Relaxed surfaces of CdIn2Se4 (Fd-3m)

Miller indices refer to the conventional cell with roughly a = 11.4 Å. A slab's termination, or an adsorbate's site, needn't be the most stable one. Unless it was free, the lattice is the bulk crystal's, which may come from another functional.

A (310) slab (12 Cd, 24 In and 48 Se atoms), relaxed in r2SCAN+rVV10 with the first 34 atoms held:
84
Lattice="11.3841 0 0 0 17.9999 0 0 0 25.309" pbc="T T F"
Se 2.948 0.129 10.79
Se 2.744 9.129 10.79
In 5.692 0 10.855
Se 8.64 8.871 10.919
In 0 9 10.855
Se 8.436 17.871 10.919
Se 5.59 2.635 11.625
Se 0.102 11.635 11.625
In 2.846 2.7 11.755
Cd 4.269 7.2 11.755
In 2.846 11.7 11.755
Cd 1.423 16.2 11.755
Se 0.102 2.765 11.884
Se 5.59 11.764 11.884
Se 8.64 5.529 12.59
Se 8.436 14.529 12.59
Se 2.744 5.271 12.719
In 0 5.4 12.654
Se 2.948 14.271 12.719
In 5.692 14.4 12.654
Se 11.282 8.035 13.425
Se 5.794 17.035 13.425
Cd 7.115 3.6 13.554
In 8.538 8.1 13.554
Cd 9.961 12.6 13.554
In 8.538 17.1 13.554
Se 5.794 8.164 13.684
Se 11.282 17.164 13.684
Se 2.744 1.929 14.39
Se 2.948 10.929 14.39
Se 8.64 1.671 14.519
In 0 1.8 14.454
Se 8.436 10.671 14.519
In 5.692 10.8 14.454
Se 3.258 7.567 6.849
Se 8.171 7.373 6.997
Se 0.311 1.013 7.651
In 5.783 7.807 7.733
Se 5.461 10.362 7.953
Se 5.321 1.019 8.144
In 2.847 9.841 8.248
Se 0.174 9.985 8.21
In 2.684 1.285 8.382
Cd 2.065 6.119 8.592
Se 8.7 13.008 8.732
Se 8.468 3.744 8.767
Se 2.576 12.566 8.959
In 5.9 3.465 9.157
Se 3.132 3.8 9.171
In 11.279 12.552 9.184
In 8.587 6.401 9.345
Se 0.124 15.311 9.583
Cd 10.221 1.833 9.657
Se 5.858 6.222 9.874
Cd 7.26 10.994 9.877
Cd 3.411 14.749 9.938
Se 11.29 6.373 10.022
Se 5.855 15.439 10.028
In 8.942 15.273 10.133
In 3.25 4.527 15.176
Se 0.163 4.361 15.281
Se 5.598 13.426 15.287
Cd 9.104 5.051 15.371
Cd 1.568 8.806 15.432
Se 0.166 13.578 15.435
Se 5.816 4.488 15.726
Cd 4.529 17.967 15.652
In 2.895 13.399 15.964
In 5.587 7.248 16.125
Se 8.824 16 16.138
In 0.208 16.335 16.152
Se 8.268 7.234 16.35
Se 2.776 16.056 16.542
Se 3.008 6.792 16.577
Cd 7.757 13.681 16.717
In 8.376 0.515 16.927
Se 5.866 9.815 17.099
In 8.539 9.959 17.061
Se 11.013 0.781 17.165
Se 11.153 9.437 17.356
In 0.091 11.993 17.576
Se 6.003 0.787 17.658
Se 2.479 12.426 18.312
Se 8.95 12.233 18.46
